Relaxed structures from a DFT study of interstitial H near the interface of amorphous Al2O3 on β-Ga2O3(-201)

They can include metastable forms and reference structures, such as a clean host or a free molecule. Learned potentials proposed many of the starting structures, and made any amorphous part.

A periodic cell (Al96Ga120HO324, charge +1), relaxed in HSE06:
541
Lattice="10.9108 10.5813 0 -10.2616 10.5813 0 0 0 25.3893" pbc="T T T"
Al 0.456 9.912 0.023
Al 0.79 20.531 0.023
Ga -4.626 8.64 0.126
Ga 5.971 8.702 0.113
Ga 3.673 6.675 0.205
Ga 3.976 17.223 0.224
Ga -0.713 2.275 0.341
Ga -0.38 12.771 0.345
Ga 1.694 4.249 0.426
Ga -2.457 10.715 0.399
Ga 8.164 10.74 0.424
Ga 1.981 14.806 0.439
O 3.412 4.829 0.781
O -5.155 6.917 0.765
O 5.441 6.957 0.766
O 3.667 15.428 0.826
O -3 9.072 1.018
O 7.607 9.09 1.025
O 0.993 2.68 1.06
O 0.412 5.521 1.062
O -5.818 9.948 1.083
O 4.758 9.957 1.105
O 1.267 13.251 1.095
O 0.695 16.09 1.076
O -2.191 6.135 1.165
O -0.686 11.027 1.168
O 9.925 11.062 1.172
O -6.383 12.48 1.237
O 4.193 12.491 1.239
O -1.642 13.923 1.203
O -4.112 14.627 1.194
O 6.521 14.599 1.165
O -1.877 16.698 1.152
O 2.611 7.685 1.294
O -0.103 8.484 1.312
O -8.734 10.433 1.317
O 1.835 10.422 1.319
O -3.617 12.027 1.266
O 6.972 12.02 1.262
O 2.927 18.275 1.29
O 0.221 19.084 1.32
O -1.777 3.393 1.415
Ga -4.15 5.872 2.026
Ga -3.838 16.488 2.011
Ga 4.643 14.338 2.086
Ga -1.906 8.018 2.177
Ga -7.39 9.274 2.179
Ga 3.211 9.277 2.164
Ga -8.201 12.189 2.225
Ga 2.387 12.177 2.234
Ga -5.941 14.381 2.158
Ga -1.579 18.637 2.193
Ga 1.033 7.186 2.251
Ga 1.353 17.786 2.255
Ga -5.202 11.387 2.444
Ga 5.384 11.375 2.418
Ga -1.223 4.949 2.487
Ga -3.03 13.475 2.528
Ga 7.584 13.482 2.48
Ga -0.91 15.576 2.46
Ga 0.25 10.099 2.626
Ga 0.573 20.704 2.627
O 4.925 5.342 3.147
O -3.488 7.364 3.13
O 7.109 7.366 3.135
O 3.052 13.796 3.147
O 5.236 15.892 3.115
O 2.747 3.223 3.155
O -0.699 6.713 3.263
O -6.948 10.97 3.297
O 3.63 10.969 3.298
O 5.814 13.106 3.334
O -0.385 17.315 3.262
O -2.936 4.641 3.363
O 2.073 6.026 3.425
O -6.305 8.182 3.408
O 4.285 8.195 3.419
O 1.477 8.828 3.413
O -1.344 9.447 3.436
O 9.247 9.47 3.448
O -4.781 13.114 3.36
O -2.582 15.196 3.352
O 2.377 16.615 3.423
O 1.804 19.427 3.412
O 0.618 1.092 3.474
O -4.135 10.253 3.502
O 6.452 10.255 3.505
O 0.931 11.657 3.475
O 0.219 14.494 3.494
O -0.07 3.928 3.565
O -1.934 12.341 3.577
O 8.644 12.352 3.599
Ga 3.765 6.521 3.982
Ga -4.608 8.532 4.016
Ga 5.983 8.539 4.019
Ga 1.942 14.942 4.047
Ga 4.09 17.075 3.959
Ga 1.643 4.366 4.082
Ga -0.587 2.27 4.157
Ga -2.472 10.678 4.155
Ga 8.106 10.695 4.165
Ga -0.26 12.842 4.156
Ga -0.831 6.877 5.141
Ga -0.508 17.468 5.143
Ga -3.029 4.764 5.218
Ga -7.071 11.1 5.164
Ga 3.519 11.095 5.161
Ga -4.885 13.224 5.234
Ga 5.7 13.224 5.198
Ga -2.695 15.347 5.215
Ga 1.379 8.951 5.257
Ga 1.704 19.539 5.259
O -1.321 5.2 5.721
O 0.854 7.272 5.736
O -7.515 9.426 5.739
O 3.068 9.424 5.745
O -5.365 11.529 5.71
O 5.221 11.533 5.71
O -3.177 13.655 5.733
O 7.398 13.657 5.746
O -0.985 15.781 5.703
O 1.178 17.858 5.728
O 1.495 4.485 5.94
O 3.667 6.606 5.877
O -4.722 8.703 5.894
O 5.866 8.702 5.898
O 4.55 14.417 5.947
O 1.806 15.058 5.912
O 3.989 17.181 5.86
O -0.713 2.389 6.001
O -4.176 5.957 5.954
O -1.976 8.051 5.954
O 0.207 10.163 5.989
O -2.573 10.838 5.991
O 8.011 10.839 6.002
O -8.197 12.295 5.973
O 2.387 12.287 5.969
O -0.388 12.971 5.993
O -6.037 14.422 5.959
O -3.845 16.535 5.955
O -1.652 18.637 5.956
O 0.533 20.748 5.991
Ga -6.489 8.351 6.946
Ga 5.174 15.961 6.946
Ga 0.502 1.137 6.996
Ga 2.675 3.254 6.989
Ga -0.302 4.143 6.996
Ga 4.853 5.385 6.957
Ga 1.895 6.234 6.971
Ga -3.534 7.487 6.963
Ga 7.053 7.49 6.966
Ga 4.096 8.353 6.951
Ga -1.354 9.586 6.992
Ga 9.231 9.591 6.997
Ga -4.33 10.479 6.979
Ga 6.254 10.484 6.981
Ga 0.829 11.714 6.992
Ga -2.154 12.608 7.02
Ga 8.427 12.61 7.022
Ga 3.001 13.831 6.968
Ga 0.028 14.725 6.989
Ga 2.223 16.815 6.953
O 2.844 18.367 7.942
O 0.915 2.905 8.001
O -1.865 3.579 8.006
O 3.102 5.027 7.996
O 0.339 5.666 7.998
O -5.314 7.127 7.975
O 5.277 7.126 7.981
O 2.52 7.787 7.953
O -3.129 9.233 7.991
O 7.457 9.232 7.995
O -5.877 9.896 7.968
O 4.709 9.897 7.97
O -0.948 11.364 8.005
O 9.638 11.363 8.01
O -3.725 12.035 7.988
O 6.862 12.032 7.999
O 1.24 13.486 7.992
O -1.538 14.163 7.996
O 3.421 15.606 7.98
O 0.667 16.249 7.986
O -2.502 6.423 8.216
O -0.315 8.521 8.22
O -8.715 10.643 8.217
O 1.868 10.643 8.218
O -6.535 12.768 8.21
O 4.046 12.77 8.205
O -4.365 14.897 8.212
O 6.216 14.9 8.211
O -2.172 17.002 8.213
O 0.013 19.102 8.219
Ga -3.015 4.764 8.809
Ga -0.812 6.851 8.8
Ga 1.379 8.963 8.78
Ga -7.022 11.087 8.768
Ga 3.562 11.09 8.766
Ga -4.859 13.228 8.799
Ga 5.723 13.23 8.793
Ga -2.685 15.345 8.809
Ga -0.483 17.431 8.797
Ga 1.707 19.543 8.778
Ga -5.409 7.249 9.848
Ga 0.796 3.04 9.865
Ga 2.987 5.148 9.87
Ga 5.179 7.248 9.853
Ga -3.232 9.359 9.861
Ga 7.355 9.358 9.862
Ga -1.059 11.487 9.868
Ga 9.527 11.487 9.871
Ga 1.121 13.621 9.857
Ga 3.31 15.729 9.857
O 0.315 1.351 10.404
O 2.499 3.463 10.403
O 4.682 5.58 10.43
O -3.718 7.68 10.417
O 6.871 7.678 10.419
O -1.541 9.803 10.409
O 9.047 9.802 10.411
O 0.639 11.934 10.4
O 2.823 14.046 10.396
O 5.003 16.162 10.424
O -0.363 4.233 10.639
O -6.573 8.433 10.623
O 4.014 8.432 10.626
O 1.263 9.085 10.636
O -4.392 10.567 10.616
O 6.195 10.565 10.618
O -7.132 11.213 10.627
O 3.454 11.213 10.624
O -2.217 12.688 10.636
O 8.37 12.687 10.64
O -0.038 14.814 10.633
O 1.589 19.666 10.635
O -3.108 4.889 10.674
O 1.835 6.333 10.674
O -0.912 6.986 10.663
O -4.96 13.348 10.658
O 5.625 13.348 10.655
O -2.781 15.469 10.674
O 2.16 16.915 10.667
O -0.585 17.565 10.661
Ga -5.939 9.98 11.627
Ga 4.647 9.981 11.627
Ga -8.903 10.858 11.632
Ga 1.682 10.859 11.63
Ga -3.775 12.106 11.65
Ga 6.81 12.106 11.648
Ga -1.916 3.654 11.661
Ga 0.262 5.762 11.69
Ga -2.693 6.63 11.716
Ga 2.461 7.87 11.668
Ga -0.498 8.734 11.67
Ga -6.725 12.99 11.669
Ga 3.862 12.991 11.664
Ga -1.589 14.235 11.658
Ga -4.558 15.109 11.716
Ga 6.026 15.11 11.712
Ga 0.589 16.342 11.685
Ga -2.366 17.21 11.716
Ga 2.786 18.45 11.665
Ga -0.171 19.315 11.67
O 0.117 10.293 12.619
O -8.277 12.392 12.632
O 2.309 12.394 12.627
O 0.444 20.872 12.621
O -4.265 6.072 12.697
O -2.063 8.181 12.657
O -7.706 9.611 12.669
O 2.879 9.61 12.668
O -5.526 11.755 12.718
O 5.06 11.755 12.716
O -3.328 13.88 12.739
O 7.257 13.881 12.738
O -6.135 14.543 12.66
O 4.451 14.543 12.655
O -3.938 16.652 12.699
O -1.736 18.76 12.657
O -0.87 2.58 12.837
O -1.465 5.418 12.776
O 0.685 7.539 12.788
O -4.902 8.913 12.837
O 5.685 8.912 12.837
O -2.739 11.029 12.842
O 7.848 11.029 12.841
O -0.546 13.161 12.835
O -1.138 15.997 12.774
O 1.012 18.119 12.786
O 1.301 4.678 12.859
O 1.625 15.259 12.854
O 3.467 6.843 12.956
O 3.791 17.425 12.953
Ga 0.824 3 13.394
Ga -3.22 9.355 13.418
Ga 7.368 9.354 13.415
Ga -1.042 11.485 13.352
Ga 9.545 11.484 13.351
Ga 1.148 13.582 13.39
Ga 2.968 5.15 13.462
Ga -5.423 7.273 13.469
Ga 5.164 7.273 13.467
Ga 3.292 15.731 13.457
Al -7.785 9.733 14.438
Al 2.799 9.732 14.437
Al -5.587 11.791 14.523
Al 5 11.791 14.521
Al -3.369 13.96 14.537
Al 7.217 13.962 14.536
Al -1.438 5.493 14.6
Al 0.566 7.644 14.603
Al -1.113 16.073 14.599
Al 0.892 18.225 14.602
O -6.129 10.153 14.945
O 4.455 10.153 14.941
O -3.959 12.34 15.005
O 6.628 12.341 15.001
O -2.035 3.873 15.078
O 0.196 5.976 15.119
O 1.626 10.822 15.144
O -1.711 14.453 15.081
O 0.522 16.558 15.117
O 0.744 2.902 15.22
O 2.168 8.238 15.159
O -8.956 10.822 15.151
O -1.172 11.563 15.188
O 9.417 11.562 15.188
O 1.066 13.484 15.216
O -4.588 15.108 15.215
O 5.999 15.11 15.212
O 2.495 18.82 15.16
O 2.883 5.036 15.269
O -2.562 6.676 15.319
O -5.237 7.375 15.313
O 5.351 7.373 15.311
O -3.317 9.494 15.258
O 7.273 9.491 15.256
O 3.208 15.62 15.263
O -2.237 17.255 15.319
O -0.595 8.756 15.401
O -6.727 12.886 15.369
O 3.858 12.889 15.362
O -0.268 19.338 15.401
Al -4.142 6.07 15.917
Al -3.817 16.65 15.917
Al -8.399 12.289 16.013
Al 2.187 12.289 16.004
Al -2.945 11.253 16.113
Al 7.64 11.254 16.112
Al -6.193 14.476 16.109
Al 4.392 14.479 16.105
Al -0.934 2.728 16.21
Al -5.014 9.057 16.169
Al 5.572 9.055 16.165
Al -0.082 10.355 16.174
Al 10.505 10.356 16.174
Al -0.608 13.309 16.212
Al -2.12 8.296 16.428
Al 8.465 8.299 16.426
Al 1.699 15.745 16.448
Al 1.373 5.162 16.451
Al 2.344 8.317 16.961
Al 2.671 18.901 16.962
O 0.117 1.371 17.124
O -4.609 10.709 17.072
O 5.974 10.707 17.06
O 0.439 11.953 17.121
O -2.281 12.83 17.078
O 8.306 12.834 17.07
O -0.087 4.17 17.184
O -1.858 10.203 17.235
O 8.727 10.206 17.235
O 0.238 14.753 17.181
O 1.511 6.79 17.348
O -3.828 8.081 17.338
O 6.758 8.083 17.338
O 3.955 9.048 17.257
O -6.631 9.054 17.263
O 1.836 17.374 17.345
O 2.671 4.191 17.443
O -3.653 5.25 17.392
O 2.995 14.777 17.436
O -3.331 15.833 17.394
O 1.044 9.459 17.453
O 2.934 11.614 17.542
O 1.366 20.038 17.457
O -7.65 11.615 17.557
O -1.272 7.194 17.709
O -5.157 14.1 17.677
O 5.426 14.103 17.671
O -0.949 17.778 17.706
Al -6.159 10.725 17.925
Al 4.423 10.722 17.91
Al -3.277 13.99 18.085
Al 7.305 13.988 18.081
Al -9.18 11.005 18.284
Al 1.409 11.008 18.278
Al -2.378 5.948 18.357
Al -2.055 16.534 18.356
Al 3.829 4.126 18.733
Al 0.332 7.418 18.688
Al 4.149 14.706 18.731
Al 0.655 18.008 18.681
Al -2.463 11.128 18.809
Al 8.119 11.129 18.811
Al -0.364 4.107 18.911
Al -0.037 14.694 18.91
O -2.115 4.261 18.973
O -1.789 14.847 18.972
Al -3.949 8.275 19.108
Al 6.633 8.28 19.107
O -3.629 12.509 19.186
O 6.953 12.506 19.17
O 0.123 5.744 19.558
O 2.11 7.91 19.627
O 0.451 16.333 19.552
O 2.44 18.497 19.627
O 4.185 5.572 19.674
O -3.107 6.804 19.72
O -5.655 8.35 19.712
O 4.93 8.346 19.717
O -3.034 9.637 19.7
O 7.549 9.64 19.703
O -5.883 11.04 19.688
O 4.695 11.03 19.662
O 4.504 16.148 19.677
O -2.784 17.391 19.719
O 0.465 2.878 19.863
O -0.275 8.584 19.921
O 1.492 10.762 19.949
O -1.119 11.268 19.89
O 9.462 11.271 19.895
O 0.785 13.463 19.862
O 0.046 19.168 19.919
O -9.098 10.762 19.956
O -6.75 13.538 20.027
O 3.814 13.529 20.005
Al 3.613 7.188 20.118
Al 3.941 17.763 20.113
Al -5.034 12.658 20.295
Al 5.543 12.655 20.28
Al 1.943 3.062 20.816
Al 1.238 9.114 20.833
Al -6.183 9.71 20.789
Al 4.416 9.722 20.791
Al 2.262 13.653 20.817
Al 1.557 19.689 20.839
Al -0.063 1.276 20.9
Al -1.521 9.603 20.851
Al 9.061 9.611 20.856
Al 0.266 11.858 20.894
O -4.415 14.336 20.976
O 6.134 14.308 20.986
Al 5.039 5.327 21.337
Al 0.328 5.809 21.303
Al 0.657 16.407 21.297
Al -2.598 6.487 21.389
Al 5.354 15.888 21.352
Al -2.268 17.086 21.386
O 1.684 4.654 21.666
O 1.986 15.239 21.677
O -1.345 5.227 21.84
O -6.486 6.882 21.8
O 4.094 6.863 21.806
O -7.676 9.433 21.766
O 2.916 9.426 21.761
O -1.02 15.823 21.825
O -1.936 8.02 21.914
O 0.022 10.24 21.913
O -1.61 18.618 21.915
O 0.337 20.824 21.917
O 1.575 1.826 21.957
O 0.909 7.302 22.005
O -4.811 12.119 22.035
O 5.731 12.061 21.977
O 1.895 12.41 21.952
O 1.234 17.903 22
O 6.418 6.249 22.084
O -4.175 6.251 22.086
O 5.537 9.328 22.087
O -5.057 9.352 22.089
O -1.092 2.207 22.243
O -0.765 12.787 22.239
O -2.431 10.527 22.311
O 8.144 10.533 22.338
Al -4.083 10.657 22.74
Al -4.561 13.783 22.726
O 4.338 4.424 22.806
Al -5.103 7.663 22.813
Al 5.49 7.658 22.825
Al 6.482 10.655 22.751
Al 5.929 13.722 22.766
O 4.609 15.001 22.778
Al -1.699 3.73 22.905
Al -1.33 14.326 22.889
Al 2.669 4.77 23.152
Al -0.993 11.211 23.204
Al 9.591 11.226 23.212
Al 2.964 15.333 23.178
O -3.395 3.7 23.502
Al -7.48 9.411 23.548
Al 3.102 9.407 23.549
O -3.028 14.267 23.55
Al 1.74 1.721 23.676
Al 0.975 7.359 23.731
Al -1.954 8.29 23.655
Al 2.06 12.294 23.67
Al 1.304 17.962 23.728
Al -1.636 18.904 23.655
O -3.675 8.013 23.978
O 6.92 7.983 23.986
O 2.114 3.404 24.144
O -7.195 11.115 24.105
O 3.374 11.108 24.099
O 2.201 6.124 24.216
O -0.725 7.03 24.237
O -6.306 8.179 24.189
O 4.265 8.158 24.183
O 2.374 13.98 24.158
O 2.518 16.719 24.217
O -0.396 17.649 24.237
O 1.531 8.936 24.263
O 1.858 19.538 24.264
O 0.244 1.033 24.358
O -0.827 4.137 24.416
O -1.162 9.708 24.395
O 9.422 9.739 24.408
O 0.568 11.595 24.36
O 5.59 13.001 24.411
O -0.481 14.765 24.382
O 6.185 10.502 24.503
O -4.371 10.598 24.49
O -5.036 13.129 24.517
O -1.992 12.198 24.642
O 8.584 12.258 24.686
H -5.591 13.826 24.9
Al 4.806 11.555 25.145
Al -5.795 11.45 25.216
Al 7.137 13.458 25.152
Al -0.998 5.652 25.303
Al -3.206 13.525 25.286
Al -0.675 16.261 25.277
